Relaxed structures: I-42d CuBS2(101) on Pa-3 MgTe2(100)

4 cells of CuBS2(101) on 2 of MgTe2(100), with [010] along [011]; the film is strained by +0.1% and −3.2% in the plane and +1.1% along its normal. The learned potential PET-MAD placed the film on the substrate, for up to three pairs of terminations. DFT then relaxed up to 6 Å on each side of the interface, with the rest of the substrate held and the rest of the film rigid, and the same atoms of each slab alone.

The interface (40 B, 40 Cu, 28 Mg, 80 S and 56 Te atoms), relaxed in r2SCAN+rVV10:
244
Lattice="7.0431 7.0431 0 -7.0431 7.0431 0 0 0 60.48" pbc="T T F"
Te -0.823 2.591 7.424
Te -2.69 6.107 7.427
Te 4.353 6.107 7.427
Te -0.823 9.634 7.424
Mg -3.384 3.488 8.5
Mg -0.136 7.017 8.504
Mg 6.907 7.017 8.504
Mg -3.384 10.531 8.5
Te 0.804 4.244 8.953
Te -4.318 7.76 8.954
Te 2.725 7.76 8.954
Te 0.804 11.287 8.953
Te -0.826 0.832 11.092
Te -2.698 4.352 11.088
Te 4.345 4.352 11.088
Te -0.826 7.875 11.092
Mg 0.043 3.551 11.773
Mg -3.567 7.072 11.774
Mg 3.476 7.072 11.774
Mg 0.043 10.594 11.773
Te 2.724 2.724 12.613
Te -6.246 6.246 12.613
Te 0.797 6.246 12.613
Te 2.724 9.767 12.613
Te -0.798 2.724 14.539
Te -2.724 6.246 14.539
Te 4.319 6.246 14.539
Te -0.797 9.767 14.539
Mg 0 0 15.337
Mg -3.521 3.522 15.337
Mg 3.522 3.522 15.337
Mg 0 7.043 15.337
Te 0.797 4.319 16.134
Te -4.319 7.841 16.134
Te 2.724 7.841 16.134
Te 0.797 11.362 16.134
Te -0.797 0.797 18.061
Te -2.724 4.319 18.061
Te 4.319 4.319 18.061
Te -0.797 7.841 18.061
Mg 0 3.522 18.858
Mg -3.521 7.043 18.858
Mg 3.521 7.043 18.858
Mg 0 10.565 18.858
Te 2.724 2.724 19.656
Te -6.246 6.246 19.656
Te 0.797 6.246 19.656
Te 2.724 9.767 19.656
Te -0.798 2.724 21.582
Te -2.724 6.246 21.582
Te 4.319 6.246 21.582
Te -0.797 9.767 21.582
Mg 0 0 22.38
Mg -3.521 3.522 22.38
Mg 3.522 3.522 22.38
Mg 0 7.043 22.38
Te 0.797 4.319 23.177
Te -4.319 7.841 23.177
Te 2.724 7.841 23.177
Te 0.797 11.362 23.177
Te -0.797 0.797 25.104
Te -2.724 4.319 25.104
Te 4.319 4.319 25.104
Te -0.797 7.841 25.104
Mg 0.008 3.563 25.779
Mg -3.477 7.015 25.895
Mg 0.049 10.52 25.88
Mg 3.47 7.033 25.962
Te -4.361 9.715 26.622
Te -6.224 6.238 26.676
Te 0.717 6.243 26.774
Te 2.782 9.785 26.789
Te -2.684 6.21 28.625
Te -0.865 9.77 28.561
Te 4.309 6.267 28.685
Mg 3.49 3.516 29.234
Mg 0.033 13.984 29.37
Mg -3.59 3.61 29.662
Mg -0.172 7.227 29.683
Te -0.93 2.501 29.81
Te 0.947 4.635 29.962
Te 0.741 11.343 30.159
Te -4.321 7.807 30.264
Te 2.658 7.915 30.285
Cu 5.956 8.126 31.937
Cu -3.517 6.404 32.144
Cu 0.545 9.835 32.127
Cu 1.841 4.611 32.245
S -3.36 4.253 32.395
S 5.383 6.038 32.369
S -0.047 7.781 32.353
S 1.86 2.46 32.577
Cu 2.217 7.852 32.865
Cu -1.306 4.304 33.233
Cu 0.405 13.18 33.195
Cu -3.147 9.608 33.396
S -0.822 2.234 33.883
S 2.684 5.844 33.855
S -2.636 7.511 33.887
S 0.956 11.099 33.883
B 4.635 5.761 34.093
B -0.726 7.451 34.118
B 2.867 10.955 34.122
B 1.079 2.142 34.244
S -0.293 5.635 34.641
S 3.192 9.105 34.585
S -2.037 10.965 34.643
S -5.601 7.348 34.725
B 4.97 8.731 35.239
B 1.488 5.246 35.262
B -3.814 6.945 35.296
B -0.273 10.512 35.256
S -0.167 8.621 35.546
S 1.615 3.36 35.625
S -3.653 5.062 35.587
S 5.113 6.866 35.579
Cu -1.546 4.834 36.338
Cu 1.945 8.38 36.325
Cu -3.309 10.13 36.322
Cu 0.157 13.613 36.377
S -1.647 2.639 36.888
S 1.887 6.19 36.905
S -3.394 7.928 36.909
S 0.134 11.44 36.91
Cu 0.553 2.645 37.422
Cu 4.074 6.167 37.422
Cu -1.208 7.928 37.422
Cu 2.314 11.449 37.422
S -0.933 5.849 38.243
S -6.215 7.61 38.243
S 2.588 9.371 38.243
S -2.694 11.132 38.243
B 0.957 5.726 38.55
B -4.325 7.486 38.55
B 4.479 9.247 38.55
B -0.804 11.008 38.55
S 1.348 3.932 39.093
S -3.935 5.692 39.093
S 4.869 7.453 39.093
S -0.413 9.214 39.093
B 3.133 3.55 39.651
B -2.149 5.31 39.651
B 6.654 7.071 39.651
B 1.372 8.832 39.651
S -2.021 3.418 39.956
S 1.5 6.939 39.956
S -3.782 8.7 39.956
S -0.261 12.222 39.956
Cu 0.062 3.158 40.771
Cu 3.584 6.679 40.771
Cu -1.698 8.44 40.771
Cu 1.823 11.962 40.771
S 0.014 0.975 41.299
S 3.535 4.496 41.299
S -1.747 6.257 41.299
S 1.774 9.778 41.299
Cu 0.437 6.283 41.823
Cu -4.846 8.044 41.823
Cu 3.958 9.804 41.823
Cu -1.324 11.565 41.823
S 0.712 4.205 42.645
S -4.571 5.965 42.645
S 4.233 7.726 42.645
S -1.049 9.487 42.645
B 2.602 4.081 42.952
B -2.681 5.842 42.952
B 6.123 7.603 42.952
B 0.841 9.363 42.952
S -2.29 4.048 43.494
S 1.232 7.569 43.494
S -4.051 9.33 43.494
S -0.529 12.852 43.494
B -0.505 3.666 44.053
B 3.017 7.187 44.053
B -2.265 8.948 44.053
B 1.256 12.47 44.053
S -0.377 1.773 44.358
S 3.145 5.295 44.358
S -2.138 7.056 44.358
S 1.384 10.577 44.358
Cu -0.054 6.796 45.173
Cu -5.336 8.556 45.173
Cu 3.468 10.317 45.173
Cu -1.815 12.078 45.173
S -0.103 4.612 45.701
S -5.385 6.373 45.701
S 3.419 8.134 45.701
S -1.863 9.894 45.701
Cu 2.082 4.638 46.225
Cu -3.201 6.399 46.225
Cu 5.603 8.16 46.225
Cu 0.321 9.921 46.225
S 2.356 2.56 47.047
S -2.926 4.321 47.047
S 5.878 6.082 47.047
S 0.595 7.842 47.047
B -1.036 4.197 47.354
B 2.486 7.719 47.354
B -2.797 9.479 47.354
B 0.725 13.001 47.354
S -0.645 2.403 47.896
S 2.876 5.925 47.896
S -2.406 7.685 47.896
S 1.115 11.207 47.896
B 1.152 2.012 48.444
B 4.674 5.533 48.444
B -0.609 7.294 48.444
B 2.913 10.816 48.444
S -0.477 5.407 48.751
S -5.759 7.168 48.751
S 3.045 8.929 48.751
S -2.237 10.69 48.751
Cu 1.596 5.122 49.616
Cu -3.686 6.883 49.616
Cu 5.118 8.644 49.616
Cu -0.164 10.405 49.616
S 1.585 2.92 50.085
S -3.698 4.681 50.085
S 5.106 6.442 50.085
S -0.176 8.203 50.085
Cu -1.522 4.816 50.646
Cu 2 8.338 50.646
Cu -3.282 10.098 50.646
Cu 0.239 13.62 50.646
S -1.218 2.736 51.427
S 2.304 6.258 51.427
S -2.978 8.019 51.427
S 0.543 11.54 51.427
B 0.714 2.469 51.761
B 4.235 5.991 51.761
B -1.047 7.751 51.761
B 2.474 11.273 51.761
B 0.974 5.348 52.276
B -4.308 7.109 52.276
B 4.495 8.87 52.276
B -0.787 10.63 52.276
S -0.738 5.998 52.441
S -6.02 7.759 52.441
S 2.784 9.52 52.441
S -2.499 11.28 52.441
S 1.262 3.721 53.078
S -4.021 5.482 53.078
S 4.783 7.242 53.078
S -0.499 9.003 53.078

The strained slab of I-42d CuBS2(101) alone (40 B, 40 Cu and 80 S atoms), relaxed in r2SCAN+rVV10:
160
Lattice="7.0431 7.0431 0 -7.0431 7.0431 0 0 0 34.56" pbc="T T F"
S 1.773 2.31 6.901
S -3.51 4.07 6.901
S 5.294 5.831 6.901
S 0.012 7.592 6.901
Cu 2.212 4.35 7.045
Cu -3.07 6.11 7.045
Cu 5.734 7.871 7.045
Cu 0.452 9.632 7.045
Cu -1.446 4.358 7.83
Cu 2.076 7.88 7.83
Cu -3.206 9.64 7.83
Cu 0.315 13.162 7.83
S -0.836 2.323 8.462
S 2.686 5.844 8.462
S -2.597 7.605 8.462
S 0.925 11.127 8.462
B 1.095 2.17 8.691
B 4.616 5.692 8.691
B -0.666 7.453 8.691
B 2.855 10.974 8.691
S -0.326 5.631 9.258
S -5.608 7.392 9.258
S 3.196 9.153 9.258
S -2.087 10.914 9.258
B 1.456 5.229 9.85
B -3.827 6.99 9.85
B 4.977 8.751 9.85
B -0.305 10.511 9.85
S 1.601 3.346 10.148
S -3.681 5.106 10.148
S 5.123 6.867 10.148
S -0.159 8.628 10.148
Cu -1.588 4.843 10.941
Cu 1.934 8.364 10.941
Cu -3.349 10.125 10.941
Cu 0.173 13.647 10.941
S -1.636 2.656 11.485
S 1.886 6.178 11.485
S -3.397 7.939 11.485
S 0.125 11.46 11.485
Cu 0.554 2.663 12.004
Cu 4.075 6.184 12.004
Cu -1.207 7.945 12.004
Cu 2.315 11.467 12.004
S -0.932 5.867 12.825
S -6.215 7.628 12.825
S 2.589 9.388 12.825
S -2.693 11.149 12.825
B 0.958 5.743 13.133
B -4.324 7.504 13.133
B 4.479 9.265 13.133
B -0.803 11.025 13.133
S 1.349 3.949 13.675
S -3.934 5.71 13.675
S 4.87 7.471 13.675
S -0.412 9.232 13.675
B 3.134 3.567 14.234
B -2.148 5.328 14.234
B 6.655 7.089 14.234
B 1.373 8.85 14.234
S -2.021 3.436 14.539
S 1.501 6.957 14.539
S -3.781 8.718 14.539
S -0.26 12.239 14.539
Cu 0.063 3.175 15.353
Cu 3.585 6.697 15.353
Cu -1.698 8.458 15.353
Cu 1.824 11.979 15.353
S 0.014 0.992 15.881
S 3.536 4.513 15.881
S -1.746 6.274 15.881
S 1.775 9.796 15.881
Cu 0.438 6.3 16.405
Cu -4.845 8.061 16.405
Cu 3.959 9.822 16.405
Cu -1.323 11.583 16.405
S 0.712 4.222 17.227
S -4.57 5.983 17.227
S 4.234 7.744 17.227
S -1.048 9.505 17.227
B 2.603 4.098 17.534
B -2.68 5.859 17.534
B 6.124 7.62 17.534
B 0.842 9.381 17.534
S -2.289 4.065 18.076
S 1.232 7.587 18.076
S -4.05 9.348 18.076
S -0.528 12.869 18.076
B -0.504 3.683 18.635
B 3.018 7.205 18.635
B -2.265 8.966 18.635
B 1.257 12.487 18.635
S -0.376 1.791 18.94
S 3.146 5.312 18.94
S -2.137 7.073 18.94
S 1.385 10.595 18.94
Cu -0.053 6.813 19.755
Cu -5.335 8.574 19.755
Cu 3.469 10.335 19.755
Cu -1.814 12.095 19.755
S -0.102 4.63 20.283
S -5.384 6.39 20.283
S 3.42 8.151 20.283
S -1.862 9.912 20.283
Cu 2.082 4.656 20.807
Cu -3.2 6.416 20.807
Cu 5.604 8.177 20.807
Cu 0.322 9.938 20.807
S 2.357 2.578 21.629
S -2.925 4.338 21.629
S 5.879 6.099 21.629
S 0.596 7.86 21.629
B -1.035 4.215 21.936
B 2.486 7.736 21.936
B -2.796 9.497 21.936
B 0.726 13.018 21.936
S -0.644 2.421 22.478
S 2.877 5.942 22.478
S -2.405 7.703 22.478
S 1.116 11.224 22.478
B 1.153 2.029 23.026
B 4.675 5.551 23.026
B -0.608 7.311 23.026
B 2.914 10.833 23.026
S -0.476 5.425 23.333
S -5.758 7.186 23.333
S 3.046 8.947 23.333
S -2.236 10.707 23.333
Cu 1.597 5.14 24.198
Cu -3.685 6.901 24.198
Cu 5.119 8.661 24.198
Cu -0.164 10.422 24.198
S 1.585 2.938 24.667
S -3.697 4.699 24.667
S 5.107 6.459 24.667
S -0.175 8.22 24.667
Cu -1.521 4.833 25.228
Cu 2.001 8.355 25.228
Cu -3.281 10.116 25.228
Cu 0.24 13.637 25.228
S -1.217 2.754 26.009
S 2.305 6.276 26.009
S -2.978 8.036 26.009
S 0.544 11.558 26.009
B 0.714 2.487 26.343
B 4.236 6.008 26.343
B -1.046 7.769 26.343
B 2.475 11.29 26.343
B 0.975 5.365 26.858
B -4.308 7.126 26.858
B 4.496 8.887 26.858
B -0.786 10.648 26.858
S -0.737 6.016 27.023
S -6.019 7.776 27.023
S 2.784 9.537 27.023
S -2.498 11.298 27.023
S 1.262 3.738 27.661
S -4.02 5.499 27.661
S 4.784 7.26 27.661
S -0.498 9.021 27.661

The interface (40 B, 40 Cu, 28 Mg, 80 S and 56 Te atoms), relaxed in r2SCAN+rVV10:
244
Lattice="7.0431 7.0431 0 -7.0431 7.0431 0 0 0 60.48" pbc="T T F"
Te -0.823 2.591 7.449
Te -0.823 9.634 7.449
Te -2.69 6.107 7.453
Te 4.353 6.107 7.453
Mg -3.384 3.488 8.525
Mg -0.136 7.017 8.529
Mg 6.907 7.017 8.529
Mg -3.384 10.531 8.525
Te 0.804 4.244 8.979
Te -4.318 7.76 8.98
Te 2.725 7.76 8.98
Te 0.804 11.287 8.979
Te -0.826 0.832 11.117
Te -2.698 4.352 11.114
Te 4.345 4.352 11.114
Te -0.826 7.875 11.117
Mg 0.043 3.551 11.798
Mg -3.567 7.072 11.8
Mg 3.476 7.072 11.8
Mg 0.043 10.594 11.798
Te 2.724 2.724 12.638
Te -6.246 6.246 12.638
Te 0.797 6.246 12.638
Te 2.724 9.767 12.638
Te -0.798 2.724 14.565
Te -2.724 6.246 14.565
Te 4.319 6.246 14.565
Te -0.797 9.767 14.565
Mg 0 0 15.362
Mg -3.521 3.522 15.362
Mg 3.522 3.522 15.362
Mg 0 7.043 15.362
Te 0.797 4.319 16.16
Te -4.319 7.841 16.16
Te 2.724 7.841 16.16
Te 0.797 11.362 16.16
Te -0.797 0.797 18.086
Te -2.724 4.319 18.086
Te 4.319 4.319 18.086
Te -0.797 7.841 18.086
Mg 0 3.522 18.884
Mg -3.521 7.043 18.884
Mg 3.521 7.043 18.884
Mg 0 10.565 18.884
Te 2.724 2.724 19.681
Te -6.246 6.246 19.681
Te 0.797 6.246 19.681
Te 2.724 9.767 19.681
Te -0.798 2.724 21.608
Te -2.724 6.246 21.608
Te 4.319 6.246 21.608
Te -0.797 9.767 21.608
Mg 0 0 22.405
Mg -3.521 3.522 22.405
Mg 3.522 3.522 22.405
Mg 0 7.043 22.405
Te 0.797 4.319 23.203
Te -4.319 7.841 23.203
Te 2.724 7.841 23.203
Te 0.797 11.362 23.203
Te -0.797 0.797 25.13
Te -2.724 4.319 25.13
Te 4.319 4.319 25.13
Te -0.797 7.841 25.13
Mg 3.573 7.028 25.894
Mg 0.001 10.593 25.916
Mg -0.052 3.452 26.028
Mg -3.542 7.052 25.954
Te 0.835 6.177 26.579
Te 2.726 9.732 26.692
Te 2.725 2.762 26.798
Te -6.239 6.273 26.756
Te 4.435 6.194 28.539
Te -0.863 9.835 28.62
Te -2.733 6.24 28.745
Te -0.714 2.831 29.045
Mg 0.05 7.254 29.039
Mg 3.455 10.557 29.319
Mg 3.589 3.59 29.611
Mg -0.002 14.017 29.561
Te 2.76 7.777 30.062
Te 0.964 4.884 30.217
Te 0.786 11.314 30.238
Te -4.349 7.827 30.335
S -1.588 5.289 32.181
S -6.856 7.181 32.257
S -3.225 10.768 32.308
S 2.021 9.059 32.54
B 0.231 5.048 32.561
B -4.979 7.003 32.61
S -4.507 5.186 32.936
S -1.017 8.657 32.915
S 0.738 3.276 33.03
S 4.277 6.918 33.054
B -1.577 10.404 33.053
B 3.642 8.631 33.3
B 2.505 3.02 33.599
B -2.745 4.861 33.601
B 0.712 8.269 33.647
B 6.048 6.59 33.653
S 0.931 6.347 33.824
S -4.323 8.181 33.928
S -2.45 2.948 33.997
S -0.709 11.706 33.967
Cu 2.976 6.091 34.721
Cu -2.243 7.896 34.692
Cu 1.371 11.381 34.703
Cu -0.416 2.58 34.796
S 2.987 3.922 35.276
S -2.279 5.722 35.275
S 6.529 7.452 35.305
S 1.168 9.176 35.314
Cu -0.072 5.706 35.741
Cu 3.412 9.219 35.719
Cu -1.854 10.982 35.748
Cu -5.365 7.46 35.786
S 0.181 3.638 36.64
S -5.097 5.368 36.605
S 3.687 7.132 36.61
S -1.596 8.893 36.618
B 2.072 3.482 36.924
B -3.205 5.253 36.911
B 5.583 7.005 36.923
B 0.287 8.761 36.947
S -2.825 3.439 37.467
S 0.696 6.961 37.467
S -4.586 8.721 37.467
S -1.064 12.243 37.467
B -1.04 3.057 38.026
B 2.482 6.579 38.026
B -2.801 8.339 38.026
B 0.721 11.861 38.026
S -0.912 1.165 38.331
S 2.61 4.686 38.331
S -2.673 6.447 38.331
S 0.849 9.969 38.331
Cu -0.589 6.187 39.145
Cu -5.871 7.948 39.145
Cu 2.933 9.709 39.145
Cu -2.35 11.469 39.145
S -0.638 4.003 39.673
S 2.884 7.525 39.673
S -2.399 9.286 39.673
S 1.123 12.807 39.673
Cu 1.546 4.029 40.198
Cu -3.736 5.79 40.198
Cu 5.068 7.551 40.198
Cu -0.214 9.312 40.198
S 1.821 1.951 41.019
S -3.461 3.712 41.019
S 5.343 5.473 41.019
S 0.06 7.234 41.019
B -1.571 3.588 41.327
B 1.95 7.11 41.327
B -3.332 8.871 41.327
B 0.19 12.392 41.327
S -1.181 1.794 41.869
S 2.341 5.316 41.869
S -2.941 7.077 41.869
S 0.58 10.598 41.869
B 0.605 1.412 42.428
B 4.126 4.934 42.428
B -1.156 6.695 42.428
B 2.366 10.216 42.428
S -1.028 4.802 42.733
S -6.31 6.563 42.733
S 2.494 8.324 42.733
S -2.789 10.085 42.733
Cu 1.056 4.542 43.547
Cu -4.226 6.303 43.547
Cu 4.577 8.064 43.547
Cu -0.705 9.825 43.547
S 1.007 2.359 44.075
S 4.528 5.88 44.075
S -0.754 7.641 44.075
S 2.768 11.163 44.075
Cu -2.091 4.146 44.6
Cu 1.43 7.667 44.6
Cu -3.852 9.428 44.6
Cu -0.33 12.95 44.6
S -1.817 2.067 45.421
S 1.705 5.589 45.421
S -3.577 7.35 45.421
S -0.056 10.871 45.421
B 0.074 1.944 45.728
B 3.595 5.465 45.728
B -1.687 7.226 45.728
B 1.834 10.748 45.728
S -1.297 5.432 46.271
S -6.579 7.193 46.271
S 2.225 8.954 46.271
S -3.057 10.714 46.271
B 0.489 5.05 46.83
B -4.794 6.811 46.83
B 4.01 8.572 46.83
B -1.272 10.332 46.83
S 0.617 3.158 47.134
S -4.666 4.918 47.134
S 4.138 6.679 47.134
S -1.144 8.44 47.134
Cu 2.701 2.898 47.949
Cu -2.582 4.658 47.949
Cu 6.222 6.419 47.949
Cu 0.94 8.18 47.949
S 0.911 5.983 48.474
S -4.371 7.744 48.474
S 4.433 9.505 48.474
S -0.849 11.265 48.474
Cu -0.425 2.51 49.002
Cu 3.097 6.031 49.002
Cu -2.185 7.792 49.002
Cu 1.336 11.313 49.002
S -0.156 0.422 49.822
S 3.365 3.943 49.822
S -1.917 5.704 49.822
S 1.604 9.226 49.822
B -0.029 5.557 50.114
B -5.312 7.318 50.114
B 3.492 9.079 50.114
B -1.79 10.839 50.114
S 0.366 3.767 50.694
S -4.916 5.527 50.694
S 3.888 7.288 50.694
S -1.394 9.049 50.694
B 2.178 3.419 51.27
B -3.104 5.18 51.27
B 5.699 6.941 51.27
B 0.417 8.702 51.27
S -2.932 3.258 51.491
S 0.59 6.779 51.491
S -4.693 8.54 51.491
S -1.171 12.062 51.491
Cu -0.912 2.622 52.107
Cu 2.609 6.143 52.107
Cu -2.673 7.904 52.107
Cu 0.848 11.426 52.107
Cu 0.85 1.002 52.892
Cu 4.372 4.523 52.892
Cu -0.911 6.284 52.892
Cu 2.611 9.806 52.892
S 2.324 4.118 53.056
S -2.959 5.878 53.056
S 5.845 7.639 53.056
S 0.563 9.4 53.056

The strained slab of I-42d CuBS2(101) alone (40 B, 40 Cu and 80 S atoms), relaxed in r2SCAN+rVV10:
160
Lattice="7.0431 7.0431 0 -7.0431 7.0431 0 0 0 34.56" pbc="T T F"
S -1.519 5.352 6.906
S -6.801 7.112 6.907
S 2.003 8.873 6.907
S -3.28 10.634 6.907
S 0.752 3.359 7.555
S -4.529 5.12 7.555
S 4.274 6.881 7.555
S -1.007 8.642 7.556
B 0.101 5.073 7.714
B -5.181 6.834 7.715
B 3.623 8.595 7.714
B -1.66 10.356 7.714
B 2.507 3.049 8.219
B -2.775 4.81 8.219
B 6.028 6.571 8.219
B 0.747 8.331 8.219
S -2.51 2.885 8.553
S 1.012 6.406 8.553
S -4.271 8.167 8.553
S -0.749 11.689 8.553
Cu -0.445 2.576 9.327
Cu 3.077 6.097 9.327
Cu -2.205 7.858 9.327
Cu 1.316 11.38 9.327
S 2.97 3.92 9.894
S -2.313 5.681 9.894
S 6.491 7.441 9.894
S 1.209 9.202 9.894
Cu -0.103 5.694 10.353
Cu -5.385 7.455 10.354
Cu 3.418 9.216 10.354
Cu -1.864 10.977 10.353
S 0.167 3.61 11.222
S -5.114 5.371 11.222
S 3.689 7.132 11.222
S -1.593 8.893 11.222
B 2.059 3.483 11.53
B -3.223 5.244 11.53
B 5.58 7.005 11.53
B 0.298 8.766 11.53
S -2.833 3.436 12.072
S 0.688 6.957 12.072
S -4.594 8.718 12.072
S -1.073 12.24 12.072
B -1.048 3.054 12.632
B 2.473 6.575 12.632
B -2.809 8.336 12.632
B 0.713 11.858 12.632
S -0.92 1.161 12.936
S 2.601 4.683 12.936
S -2.681 6.444 12.936
S 0.841 9.965 12.936
Cu -0.597 6.184 13.751
Cu -5.88 7.944 13.751
Cu 2.924 9.705 13.751
Cu -2.358 11.466 13.751
S -0.646 4 14.279
S 2.876 7.522 14.279
S -2.407 9.282 14.279
S 1.115 12.804 14.279
Cu 1.538 4.026 14.803
Cu -3.744 5.787 14.803
Cu 5.06 7.548 14.803
Cu -0.223 9.309 14.803
S 1.813 1.948 15.625
S -3.47 3.709 15.625
S 5.334 5.47 15.625
S 0.052 7.23 15.625
B -1.579 3.585 15.932
B 1.942 7.107 15.932
B -3.34 8.867 15.932
B 0.181 12.389 15.932
S -1.189 1.791 16.474
S 2.333 5.313 16.474
S -2.95 7.073 16.474
S 0.572 10.595 16.474
B 0.597 1.409 17.033
B 4.118 4.931 17.033
B -1.164 6.691 17.033
B 2.357 10.213 17.033
S -1.036 4.799 17.338
S -6.319 6.56 17.338
S 2.485 8.32 17.338
S -2.797 10.081 17.338
Cu 1.048 4.539 18.152
Cu -4.235 6.3 18.152
Cu 4.569 8.06 18.152
Cu -0.713 9.821 18.152
S 0.999 2.355 18.681
S 4.52 5.877 18.681
S -0.762 7.638 18.681
S 2.759 11.159 18.681
Cu -2.099 4.142 19.205
Cu 1.422 7.664 19.205
Cu -3.86 9.425 19.205
Cu -0.339 12.946 19.205
S -1.825 2.064 20.027
S 1.697 5.586 20.027
S -3.586 7.346 20.027
S -0.064 10.868 20.027
B 0.065 1.94 20.334
B 3.587 5.462 20.334
B -1.696 7.223 20.334
B 1.826 10.744 20.334
S -1.305 5.429 20.876
S -6.587 7.189 20.876
S 2.217 8.95 20.876
S -3.066 10.711 20.876
B 0.48 5.047 21.435
B -4.802 6.808 21.435
B 4.002 8.568 21.435
B -1.28 10.329 21.435
S 0.608 3.154 21.74
S -4.674 4.915 21.74
S 4.13 6.676 21.74
S -1.152 8.437 21.74
Cu 2.692 2.894 22.554
Cu -2.59 4.655 22.554
Cu 6.214 6.416 22.554
Cu 0.931 8.177 22.554
S 0.903 5.98 23.079
S -4.379 7.74 23.079
S 4.425 9.501 23.079
S -0.858 11.262 23.079
Cu -0.433 2.506 23.608
Cu 3.089 6.028 23.608
Cu -2.194 7.789 23.608
Cu 1.328 11.31 23.608
S -0.165 0.418 24.427
S 3.357 3.94 24.427
S -1.926 5.701 24.427
S 1.596 9.222 24.427
B -0.038 5.554 24.719
B -5.32 7.314 24.719
B 3.484 9.075 24.719
B -1.798 10.836 24.719
S 0.358 3.764 25.299
S -4.924 5.524 25.299
S 3.88 7.285 25.299
S -1.403 9.046 25.299
B 2.17 3.416 25.875
B -3.113 5.177 25.875
B 5.691 6.938 25.875
B 0.409 8.698 25.875
S -2.94 3.254 26.096
S 0.581 6.776 26.096
S -4.701 8.537 26.096
S -1.179 12.058 26.096
Cu -0.921 2.619 26.712
Cu 2.601 6.14 26.712
Cu -2.682 7.901 26.712
Cu 0.84 11.422 26.712
Cu 0.842 0.998 27.498
Cu 4.364 4.52 27.498
Cu -0.919 6.281 27.498
Cu 2.603 9.802 27.498
S 2.315 4.114 27.662
S -2.967 5.875 27.662
S 5.837 7.636 27.662
S 0.555 9.397 27.662
